Relaxed structures from a DFT study of interstitial H next to interstitial O in Ga2O3 (C2/m)

They can include metastable forms and reference structures, such as a clean host or a free molecule. Learned potentials proposed many of the starting structures, and made any amorphous part.

A periodic cell (Ga68HO103, charge -1), relaxed in DD-r2SCAN (26.5% exact exchange):
172
Lattice="-3.3153 -4.5262 -11.2031 -1.3831 -12.0698 5.6015 -10.7797 6.0349 -5.6015" pbc="T T T"
Ga -13.448 1.528 -15.156
O -12.932 -4.533 -13.382
O -12.921 -1.529 -13.415
O -12.922 1.534 -13.408
Ga -10.089 -0.011 -12.854
Ga -10.08 -3.038 -12.848
O -9.075 -4.537 -12.554
O -9.113 -1.516 -12.568
Ga -13.237 0.001 -12.265
Ga -13.276 -6.031 -12.235
Ga -13.297 -3.006 -12.246
O -11.391 -6.029 -11.564
O -5.342 -4.444 -11.624
O -11.413 -3.019 -11.566
O -11.413 -0.003 -11.564
O -7.374 -2.979 -10.86
O -13.428 -7.508 -10.846
O -13.446 -4.527 -10.834
O -13.428 -1.534 -10.826
O -7.344 -6.032 -10.718
Ga -5.416 -2.924 -10.264
Ga -11.601 -10.567 -10.157
Ga -11.588 -7.553 -10.169
Ga -11.596 -4.51 -10.17
Ga -11.581 -1.511 -10.164
Ga -11.601 1.518 -10.15
O -9.706 -7.589 -9.875
Ga -5.586 -6.035 -9.855
O -9.706 -4.477 -9.878
O -3.633 -6.033 -9.833
O -9.685 -1.503 -9.834
O -9.703 1.504 -9.84
Ga -8.684 -9.071 -9.557
Ga -8.833 -6.033 -9.611
Ga -8.678 -3.001 -9.559
Ga -8.7 0.007 -9.562
O -5.568 -7.784 -9.083
O -5.572 -4.284 -9.087
O -11.93 -12.077 -9.008
O -11.949 -9.055 -9.017
O -11.878 -6.031 -9.008
O -11.932 -3.01 -9.008
O -5.818 -1.451 -9.04
O -11.926 -0.002 -9.016
O -11.927 3.029 -9.01
O -6.407 -6.035 -7.903
O -8.272 -12.062 -7.802
O -8.28 -9.028 -7.781
O -8.723 -6.034 -7.761
H -7.38 -6.036 -7.81
O -8.269 -3.042 -7.784
O -8.243 0.003 -7.801
Ga -5.38 -10.536 -7.266
Ga -11.53 -9.082 -7.252
Ga -5.38 -1.531 -7.276
Ga -11.453 0.011 -7.264
Ga -5.4 -7.491 -7.243
Ga -11.459 -6.031 -7.236
Ga -5.401 -4.581 -7.247
Ga -11.511 -2.981 -7.244
Ga -11.477 3.029 -7.248
O -4.392 -12.054 -6.968
O -10.503 -10.566 -6.97
O -10.48 -1.5 -6.97
O -10.469 1.517 -7.005
O -10.485 4.533 -6.966
O -4.409 -9.039 -6.914
O -10.575 -7.587 -6.892
O -4.277 -6.036 -6.858
O -10.567 -4.479 -6.886
O -4.415 -3.031 -6.918
Ga -8.602 -13.571 -6.65
Ga -8.602 -10.562 -6.644
Ga -8.692 -7.59 -6.556
Ga -8.684 -4.48 -6.554
Ga -2.535 -3.024 -6.629
Ga -8.579 -1.505 -6.648
Ga -8.592 1.508 -6.631
O -6.708 -13.531 -5.994
O -6.725 -10.555 -5.975
O -12.809 -6.029 -5.953
O -6.711 -1.517 -5.976
O -6.719 1.505 -5.961
O -12.827 -9.059 -5.946
O -6.77 -7.59 -5.9
O -6.763 -4.483 -5.895
O -8.764 -12.056 -5.256
O -8.727 -0.028 -5.258
O -8.8 -9.074 -5.226
O -8.793 -6.034 -5.212
O -2.661 -4.509 -5.22
O -8.784 -3 -5.224
O -2.686 -1.5 -5.23
O -8.769 3.013 -5.235
Ga -6.873 -12.027 -4.575
Ga -6.89 -9.027 -4.561
Ga -12.977 -7.544 -4.567
Ga -6.879 -3.031 -4.56
Ga -6.866 -0.015 -4.58
Ga -6.905 3.008 -4.552
Ga -6.905 -6.031 -4.546
O -4.894 -15.009 -4.324
O -10.977 1.43 -4.327
O -4.973 -12.039 -4.241
O -4.996 -9.038 -4.213
O -11.087 -7.547 -4.206
O -5.013 -6.04 -4.216
O -11.084 -4.537 -4.207
O -4.99 -3.016 -4.205
O -11.066 -1.528 -4.233
O -4.983 -0.01 -4.238
Ga -3.998 -7.534 -3.967
Ga -4.013 -4.535 -3.966
Ga -10.138 2.999 -3.957
Ga -3.957 -13.526 -3.938
Ga -3.999 -10.532 -3.948
Ga -10.113 -9.06 -3.924
Ga -10.107 -6.044 -3.909
Ga -10.099 -3.034 -3.927
Ga -3.998 -1.515 -3.927
Ga -10.031 -0.049 -3.947
O -7.232 -10.537 -3.418
O -7.265 -7.537 -3.386
O -7.244 -4.523 -3.377
O -7.218 -1.514 -3.414
O -7.211 1.485 -3.411
O -3.547 -13.566 -2.17
O -3.548 -10.556 -2.184
O -9.628 -9.052 -2.176
O -3.559 -7.551 -2.195
O -9.626 -6.043 -2.166
O -3.571 -4.553 -2.203
O -9.623 -3.02 -2.176
O -3.566 -1.511 -2.157
O -3.572 1.529 -2.205
Ga -6.781 -10.568 -1.656
Ga -6.749 -1.514 -1.656
Ga -6.795 -7.548 -1.637
Ga -6.763 -4.522 -1.627
O -5.795 -12.073 -1.368
O -5.803 -9.056 -1.361
O -11.851 -4.52 -1.398
O -5.804 -6.047 -1.347
O -5.765 -3.017 -1.338
Ga -3.904 -12.065 -1.026
Ga -3.912 -9.049 -1.038
Ga -9.986 -7.548 -1.011
Ga -3.91 -6.046 -1.049
Ga -9.974 -4.533 -1.024
Ga -3.851 -3.043 -1.026
Ga -3.848 0.019 -1.023
O -2.013 -6.077 -0.386
O -8.107 -4.533 -0.351
O -2.03 -3.094 -0.415
O -2.045 -9.041 -0.346
O -8.111 -7.549 -0.34
O -4.063 -4.563 0.347
O -4.073 -10.559 0.355
O -4.076 -7.552 0.354
O -10.154 -6.04 0.367
Ga -2.106 -4.618 0.943
Ga -2.196 -10.574 1.037
Ga -2.191 -7.573 1.043
O -6.389 -9.054 1.356
O -6.386 -6.036 1.374
Ga -5.402 -10.559 1.642
Ga -5.405 -7.547 1.639
O -2.539 -12.074 2.185
O -2.537 -9.07 2.19
O -2.515 -6.084 2.176
Ga -2.078 -12.064 3.947
Ga -2.047 -9.04 3.939

A periodic cell (Ga68HO103, charge +2, net moment 1 μB), relaxed in r2SCAN:
172
Lattice="-3.3555 -4.5596 -11.2827 -1.3864 -12.1589 5.6413 -10.8701 6.0794 -5.6413" pbc="T T T"
Ga -13.525 1.505 -15.281
O -13.052 -4.573 -13.476
O -13.053 -1.522 -13.483
O -13.046 1.545 -13.512
Ga -10.17 -3.031 -12.96
Ga -10.157 0.018 -12.982
O -9.234 -4.568 -12.603
O -9.212 -1.513 -12.625
Ga -13.45 -3.032 -12.353
Ga -13.411 0.033 -12.37
Ga -13.471 -6.107 -12.345
O -11.516 0.042 -11.692
O -11.501 -6.153 -11.643
O -5.412 -4.563 -11.634
O -11.514 -3.027 -11.593
O -13.576 -7.606 -10.91
O -7.461 -6.078 -10.925
O -13.584 -4.616 -10.944
O -7.489 -3.059 -10.911
O -13.547 -1.549 -10.903
Ga -11.626 -4.634 -10.535
Ga -11.654 -1.356 -10.361
Ga -11.645 -7.737 -10.306
Ga -11.679 -10.683 -10.246
Ga -5.561 -6.082 -10.234
Ga -5.6 -3.054 -10.227
Ga -11.686 1.591 -10.239
O -9.782 -7.603 -9.889
O -3.649 -6.093 -9.901
O -9.809 -1.518 -9.88
O -9.781 1.539 -9.92
O -9.852 -4.584 -9.844
Ga -8.767 -9.129 -9.62
Ga -8.771 -6.089 -9.615
Ga -8.812 -3.048 -9.608
Ga -8.794 0.016 -9.613
O -12.051 -12.177 -9.09
O -12.028 -9.166 -9.086
O -5.913 -7.6 -9.083
O -5.923 -4.57 -9.067
O -5.925 -1.528 -9.073
O -12.022 0.059 -9.099
O -12.052 3.083 -9.08
O -12.117 -6.306 -8.938
O -12.267 -3.868 -8.842
H -13.027 -6.597 -8.698
O -12.063 -2.558 -8.709
O -8.297 -9.12 -7.85
O -8.288 0.028 -7.854
O -8.326 -12.164 -7.841
O -8.309 -6.075 -7.848
O -8.32 -3.023 -7.847
Ga -5.481 -13.685 -7.278
Ga -5.47 -10.634 -7.3
Ga -11.548 -9.111 -7.317
Ga -5.444 -7.591 -7.314
Ga -5.402 -4.547 -7.312
Ga -5.433 -1.519 -7.312
Ga -11.581 0.047 -7.316
Ga -11.571 3.065 -7.305
Ga -11.471 -6.057 -7.147
O -4.482 -12.164 -7.031
O -10.567 -10.629 -7.02
O -4.463 -9.121 -7.018
O -10.535 -7.604 -6.999
O -4.434 -6.08 -7.018
O -10.504 -4.526 -6.995
O -4.41 -3.021 -7.042
O -10.497 -1.412 -6.952
O -10.576 1.549 -7.023
O -10.577 4.577 -7.015
Ga -11.388 -2.958 -6.836
Ga -8.683 -13.679 -6.683
Ga -8.664 -10.636 -6.691
Ga -8.629 -7.606 -6.685
Ga -8.583 -4.555 -6.683
Ga -2.509 -3.012 -6.716
Ga -8.594 -1.481 -6.687
Ga -8.668 1.537 -6.688
O -6.812 -13.696 -5.983
O -6.792 -10.643 -5.995
O -12.897 -9.081 -6.021
O -6.765 -7.589 -6.001
O -12.901 -6.045 -5.985
O -6.739 -4.544 -6.005
O -6.754 -1.522 -5.997
O -6.777 1.523 -5.992
O -8.855 -12.164 -5.279
O -8.826 -9.114 -5.284
O -8.814 -6.068 -5.286
O -2.687 -4.546 -5.304
O -8.825 -3.033 -5.281
O -2.696 -1.497 -5.313
O -8.81 0.013 -5.27
O -8.834 3.039 -5.288
Ga -6.986 -12.163 -4.588
Ga -6.954 -9.12 -4.591
Ga -13.066 -7.569 -4.588
Ga -6.929 -6.083 -4.591
Ga -6.919 -3.042 -4.599
Ga -6.939 0.008 -4.59
Ga -6.946 3.029 -4.608
O -5.068 -15.232 -4.281
O -5.069 -12.171 -4.302
O -5.035 -9.112 -4.293
O -11.157 -7.577 -4.276
O -5.019 -6.069 -4.277
O -11.157 -4.543 -4.281
O -5.014 -3.038 -4.274
O -11.16 -1.55 -4.266
O -5.036 -0.003 -4.256
O -11.158 1.502 -4.258
Ga -4.119 -13.709 -4.029
Ga -4.098 -10.65 -4.005
Ga -10.165 -9.103 -3.984
Ga -4.052 -7.592 -3.981
Ga -10.149 -6.067 -3.979
Ga -4.016 -4.555 -3.987
Ga -4.027 -1.516 -3.989
Ga -10.162 -0.018 -3.984
Ga -10.167 3.027 -3.984
Ga -10.125 -3.048 -3.938
O -7.296 -10.638 -3.436
O -7.289 -7.597 -3.44
O -7.292 -4.558 -3.448
O -7.299 -1.528 -3.445
O -7.305 1.52 -3.427
O -3.525 -13.612 -2.273
O -3.637 -10.642 -2.221
O -9.696 -9.11 -2.212
O -3.581 -7.615 -2.207
O -9.695 -6.076 -2.21
O -3.555 -4.568 -2.211
O -9.686 -3.051 -2.175
O -3.597 -1.519 -2.206
O -3.612 1.513 -2.192
Ga -6.841 -10.639 -1.664
Ga -6.832 -7.603 -1.666
Ga -6.811 -4.583 -1.684
Ga -6.793 -1.552 -1.7
O -5.842 -12.157 -1.379
O -5.848 -9.122 -1.371
O -5.824 -6.094 -1.382
O -11.973 -4.552 -1.375
O -5.829 -3.064 -1.367
Ga -10.054 -7.601 -1.057
Ga -3.914 -3.051 -1.054
Ga -3.954 -12.139 -1.024
Ga -3.955 -9.115 -1.04
Ga -3.918 -6.083 -1.047
Ga -10.07 -4.586 -1.046
Ga -3.94 -0.009 -1.041
O -8.166 -7.602 -0.363
O -2.031 -6.093 -0.361
O -8.156 -4.591 -0.381
O -2.037 -3.034 -0.36
O -2.061 -9.124 -0.274
O -10.22 -6.079 0.346
O -4.103 -10.635 0.362
O -4.096 -7.603 0.36
O -4.085 -4.562 0.352
Ga -2.196 -4.556 1.041
Ga -2.232 -10.631 1.11
Ga -2.236 -7.591 1.102
O -6.43 -9.118 1.387
O -6.416 -6.082 1.372
Ga -5.441 -10.636 1.67
Ga -5.431 -7.603 1.666
O -2.575 -12.151 2.224
O -2.601 -9.116 2.242
O -2.567 -6.068 2.209
Ga -2.099 -12.153 3.999

A periodic cell (Ga68HO103, charge +1), relaxed in r2SCAN:
172
Lattice="-3.3555 -4.5596 -11.2827 -1.3864 -12.1589 5.6413 -10.8701 6.0794 -5.6413" pbc="T T T"
Ga -13.524 1.476 -15.25
O -13.046 -4.573 -13.473
O -13.05 -1.563 -13.49
O -13.081 1.428 -13.475
Ga -10.182 -3.034 -12.958
Ga -10.197 0.004 -12.938
O -9.2 -4.558 -12.654
O -9.202 -1.515 -12.654
Ga -13.404 -6.085 -12.337
Ga -13.42 -3.057 -12.327
Ga -13.418 -0.066 -12.33
O -5.43 -4.586 -11.654
O -11.499 -6.088 -11.612
O -11.521 -3.042 -11.65
O -11.528 -0.007 -11.627
O -13.552 -7.584 -10.945
O -7.455 -6.091 -10.94
O -13.563 -4.594 -10.881
O -7.474 -3.041 -10.922
O -13.579 -1.539 -10.919
Ga -11.605 -7.666 -10.335
Ga -11.655 -4.495 -10.294
Ga -11.687 -10.656 -10.229
Ga -5.56 -6.103 -10.247
Ga -5.634 -3.084 -10.234
Ga -11.692 -1.498 -10.22
Ga -11.683 1.523 -10.222
O -9.756 -7.593 -9.897
O -3.655 -6.113 -9.909
O -9.782 -4.568 -9.889
O -9.786 -1.515 -9.905
O -9.782 1.531 -9.91
Ga -8.771 -9.125 -9.614
Ga -8.756 -6.074 -9.616
Ga -8.801 -3.034 -9.609
Ga -8.799 0.007 -9.615
O -12.051 -12.16 -9.07
O -11.997 -9.098 -9.105
O -5.923 -7.617 -9.08
O -5.956 -4.603 -9.075
O -12.022 -3.032 -9.079
O -5.885 -1.54 -9.079
O -12.04 0.013 -9.064
O -12.046 3.059 -9.087
O -11.956 -6.047 -9.016
H -12.913 -6.305 -8.83
O -13.86 -6.956 -7.864
O -8.297 -3.029 -7.85
O -8.311 0.008 -7.85
O -8.323 -12.155 -7.841
O -8.313 -9.122 -7.842
O -8.324 -6.079 -7.838
Ga -5.453 -10.655 -7.296
Ga -11.587 -9.115 -7.318
Ga -5.45 -7.627 -7.309
Ga -5.459 -4.602 -7.313
Ga -11.576 -3.012 -7.299
Ga -5.412 -1.537 -7.308
Ga -11.562 0.016 -7.292
Ga -11.571 3.055 -7.309
Ga -11.477 -6.058 -7.123
O -4.452 -12.173 -6.991
O -10.593 -10.632 -7.017
O -4.451 -9.142 -7.006
O -10.566 -7.614 -7.001
O -4.459 -6.113 -7.01
O -10.545 -4.512 -7.004
O -4.471 -3.087 -7.005
O -10.568 -1.504 -7.014
O -10.573 1.538 -7.021
O -10.575 4.572 -7.01
Ga -8.682 -13.672 -6.683
Ga -8.68 -10.637 -6.686
Ga -8.649 -7.607 -6.682
Ga -8.638 -4.544 -6.688
Ga -8.654 -1.509 -6.692
Ga -8.661 1.524 -6.691
Ga -2.583 -3.171 -6.616
O -6.786 -13.678 -5.997
O -6.79 -10.646 -5.994
O -12.936 -9.106 -6.025
O -6.779 -7.609 -5.997
O -6.778 -4.57 -5.998
O -6.755 -1.51 -6.008
O -6.766 1.518 -6.003
O -12.831 -5.974 -5.871
O -2.698 -1.498 -5.357
O -8.849 -12.162 -5.277
O -8.836 -9.125 -5.279
O -8.84 -6.081 -5.286
O -2.711 -4.585 -5.253
O -8.81 -3.023 -5.29
O -8.824 0.003 -5.285
O -8.829 3.037 -5.282
Ga -6.978 -12.158 -4.591
Ga -6.951 -9.124 -4.589
Ga -13.072 -7.572 -4.581
Ga -6.949 -6.085 -4.597
Ga -6.929 -3.031 -4.605
Ga -6.933 0.002 -4.608
Ga -6.945 3.041 -4.594
O -5.124 -15.331 -4.399
Ga -4.224 -13.765 -4.304
O -5.055 -12.159 -4.26
O -5.041 -9.122 -4.267
O -11.162 -7.591 -4.262
O -5.043 -6.083 -4.267
O -5.021 -3.034 -4.278
O -5.016 0.006 -4.289
O -11.16 1.502 -4.261
O -11.129 -4.541 -4.224
O -11.148 -1.52 -4.247
Ga -10.169 -9.113 -3.974
Ga -4.052 -7.601 -3.974
Ga -10.156 -6.079 -3.965
Ga -4.061 -4.566 -3.96
Ga -10.131 -3.025 -3.978
Ga -4.024 -1.515 -4.006
Ga -10.152 -0.004 -3.973
Ga -10.168 3.017 -3.981
Ga -4.057 -10.636 -3.944
O -7.294 -4.554 -3.452
O -7.296 -10.644 -3.429
O -7.305 -7.6 -3.436
O -7.288 -1.515 -3.443
O -7.288 1.516 -3.444
O -3.742 -14.205 -2.552
O -3.564 -10.53 -2.18
O -9.697 -9.114 -2.203
O -3.561 -7.558 -2.21
O -9.684 -6.091 -2.198
O -3.576 -4.55 -2.2
O -9.663 -3.034 -2.204
O -3.585 -1.524 -2.228
O -3.585 1.528 -2.192
Ga -6.816 -10.642 -1.66
Ga -6.84 -7.6 -1.662
Ga -6.811 -4.567 -1.691
Ga -6.822 -1.521 -1.674
O -5.793 -12.166 -1.411
O -5.839 -9.111 -1.367
O -5.837 -6.085 -1.381
O -11.958 -4.537 -1.387
O -5.841 -3.042 -1.374
Ga -10.04 -4.57 -1.083
Ga -3.926 -3.034 -1.051
Ga -3.934 -0.012 -1.067
Ga -3.923 -9.043 -1.035
Ga -10.056 -7.605 -1.037
Ga -3.927 -6.058 -1.04
Ga -3.942 -12.003 -0.928
O -2.03 -6.069 -0.35
O -8.152 -4.568 -0.386
O -2.038 -3.042 -0.364
O -2.024 -9.084 -0.341
O -8.168 -7.597 -0.349
O -4.092 -10.592 0.4
O -4.092 -7.579 0.36
O -10.218 -6.065 0.366
O -4.092 -4.561 0.358
Ga -2.185 -7.582 1.041
Ga -2.2 -4.568 1.048
Ga -2.169 -10.609 1.104
O -6.427 -9.106 1.382
O -6.421 -6.075 1.372
Ga -5.445 -10.622 1.687
Ga -5.427 -7.591 1.667
O -2.578 -12.146 2.241
O -2.57 -9.094 2.204
O -2.555 -6.085 2.212
Ga -2.092 -12.148 4.009
Ga -2.115 -9.113 3.964

A periodic cell (Ga68HO103, charge -1), relaxed in r2SCAN:
172
Lattice="-3.3555 -4.5596 -11.2827 -1.3864 -12.1589 5.6413 -10.8701 6.0794 -5.6413" pbc="T T T"
Ga -13.57 1.539 -15.259
O -13.04 -4.567 -13.476
O -13.026 -1.542 -13.509
O -13.027 1.547 -13.502
Ga -10.175 -3.06 -12.943
Ga -10.184 -0.011 -12.948
O -9.201 -1.528 -12.66
O -9.162 -4.57 -12.647
Ga -13.355 0 -12.353
Ga -13.394 -6.076 -12.323
Ga -13.416 -3.028 -12.333
O -5.398 -4.485 -11.702
O -11.494 -6.074 -11.644
O -11.516 -3.041 -11.646
O -11.515 -0.003 -11.643
O -13.547 -7.564 -10.925
O -13.565 -4.561 -10.914
O -7.445 -3.002 -10.941
O -13.546 -1.545 -10.905
O -7.418 -6.077 -10.804
Ga -5.47 -2.946 -10.337
Ga -11.702 -10.645 -10.228
Ga -11.691 -7.609 -10.241
Ga -11.699 -4.543 -10.241
Ga -11.683 -1.523 -10.235
Ga -11.704 1.53 -10.221
O -9.794 -7.646 -9.943
Ga -5.641 -6.08 -9.934
O -3.671 -6.078 -9.9
O -9.794 -4.51 -9.946
O -9.773 -1.514 -9.902
O -9.792 1.515 -9.909
Ga -8.914 -6.077 -9.683
Ga -8.761 -9.138 -9.623
Ga -8.756 -3.023 -9.625
Ga -8.78 0.007 -9.628
O -5.632 -7.841 -9.151
O -5.636 -4.316 -9.155
O -12.043 -12.166 -9.073
O -12.062 -9.122 -9.081
O -11.991 -6.076 -9.073
O -12.045 -3.033 -9.072
O -5.885 -1.463 -9.105
O -12.039 -0.002 -9.08
O -12.04 3.052 -9.074
O -6.461 -6.08 -7.952
O -8.337 -12.152 -7.857
H -7.449 -6.081 -7.866
O -8.308 0.004 -7.856
O -8.344 -9.095 -7.835
O -8.798 -6.079 -7.818
O -8.333 -3.065 -7.838
Ga -5.431 -10.615 -7.32
Ga -11.628 -9.15 -7.306
Ga -5.45 -7.547 -7.296
Ga -11.558 -6.075 -7.29
Ga -5.451 -4.614 -7.3
Ga -11.609 -3.002 -7.298
Ga -5.431 -1.542 -7.331
Ga -11.55 0.012 -7.318
Ga -11.577 3.053 -7.301
O -10.56 1.53 -7.057
O -4.435 -12.144 -7.019
O -10.593 -10.644 -7.022
O -4.452 -9.107 -6.967
O -4.458 -3.053 -6.971
O -10.57 -1.51 -7.021
O -10.575 4.567 -7.017
O -10.666 -7.644 -6.943
O -4.316 -6.08 -6.907
O -10.658 -4.512 -6.937
Ga -8.678 -13.671 -6.699
Ga -8.677 -10.641 -6.692
Ga -2.563 -3.046 -6.677
Ga -8.653 -1.515 -6.697
Ga -8.668 1.52 -6.679
Ga -8.769 -7.647 -6.602
Ga -8.76 -4.512 -6.601
O -6.766 -13.631 -6.035
O -6.784 -10.633 -6.014
O -12.933 -9.125 -5.986
O -12.914 -6.073 -5.993
O -6.77 -1.528 -6.017
O -6.778 1.516 -6.001
O -6.829 -7.647 -5.938
O -6.821 -4.514 -5.933
O -8.839 -12.146 -5.295
O -8.876 -9.142 -5.265
O -8.868 -6.078 -5.252
O -2.689 -4.542 -5.259
O -8.86 -3.021 -5.263
O -2.714 -1.511 -5.271
O -8.802 -0.027 -5.298
O -8.843 3.035 -5.274
Ga -6.932 -12.116 -4.606
Ga -6.949 -9.094 -4.591
Ga -13.083 -7.599 -4.598
Ga -6.964 -6.076 -4.576
Ga -6.938 -3.054 -4.59
Ga -6.924 -0.015 -4.613
Ga -6.964 3.031 -4.584
O -4.937 -15.121 -4.351
O -11.067 1.442 -4.354
O -5.017 -12.128 -4.269
O -11.157 -1.538 -4.261
O -5.027 -0.01 -4.267
O -5.04 -9.105 -4.24
O -11.178 -7.603 -4.233
O -5.056 -6.084 -4.241
O -11.175 -4.571 -4.235
O -5.034 -3.039 -4.233
Ga -3.993 -13.626 -3.963
Ga -4.035 -10.61 -3.973
Ga -4.033 -7.589 -3.992
Ga -4.048 -4.568 -3.991
Ga -10.183 -3.055 -3.953
Ga -4.034 -1.527 -3.954
Ga -10.113 -0.049 -3.973
Ga -10.219 3.021 -3.981
Ga -10.198 -9.127 -3.95
Ga -10.19 -6.089 -3.934
O -7.301 -10.614 -3.443
O -7.334 -7.592 -3.41
O -7.314 -4.556 -3.4
O -7.288 -1.526 -3.439
O -7.28 1.496 -3.437
O -3.567 -13.665 -2.185
O -3.568 -10.633 -2.199
O -9.696 -9.119 -2.191
O -3.58 -7.606 -2.209
O -9.693 -6.088 -2.181
O -3.59 -4.586 -2.218
O -9.692 -3.043 -2.191
O -3.587 -1.522 -2.173
O -3.592 1.54 -2.22
Ga -6.834 -10.645 -1.67
Ga -6.85 -7.603 -1.651
Ga -6.803 -1.525 -1.67
Ga -6.818 -4.556 -1.641
O -5.841 -12.161 -1.38
O -5.849 -9.122 -1.372
O -5.851 -6.091 -1.358
O -11.945 -4.555 -1.409
O -5.811 -3.039 -1.35
Ga -3.942 -6.09 -1.057
Ga -3.935 -12.153 -1.035
Ga -3.943 -9.116 -1.046
Ga -10.065 -7.603 -1.019
Ga -10.053 -4.567 -1.032
Ga -3.882 -3.064 -1.035
Ga -3.88 0.018 -1.032
O -2.028 -6.121 -0.387
O -8.17 -4.567 -0.351
O -2.046 -3.108 -0.413
O -2.06 -9.108 -0.346
O -8.173 -7.605 -0.34
O -4.093 -4.595 0.346
O -4.104 -10.637 0.356
O -4.107 -7.606 0.355
O -10.232 -6.085 0.368
Ga -2.211 -10.652 1.045
Ga -2.12 -4.652 0.95
Ga -2.207 -7.629 1.053
O -6.436 -9.121 1.368
O -6.433 -6.08 1.387
Ga -5.441 -10.637 1.657
Ga -5.444 -7.603 1.653
O -2.565 -12.163 2.199
O -2.562 -9.137 2.206
O -2.542 -6.128 2.191
Ga -2.091 -12.155 3.973
Ga -2.057 -9.107 3.965
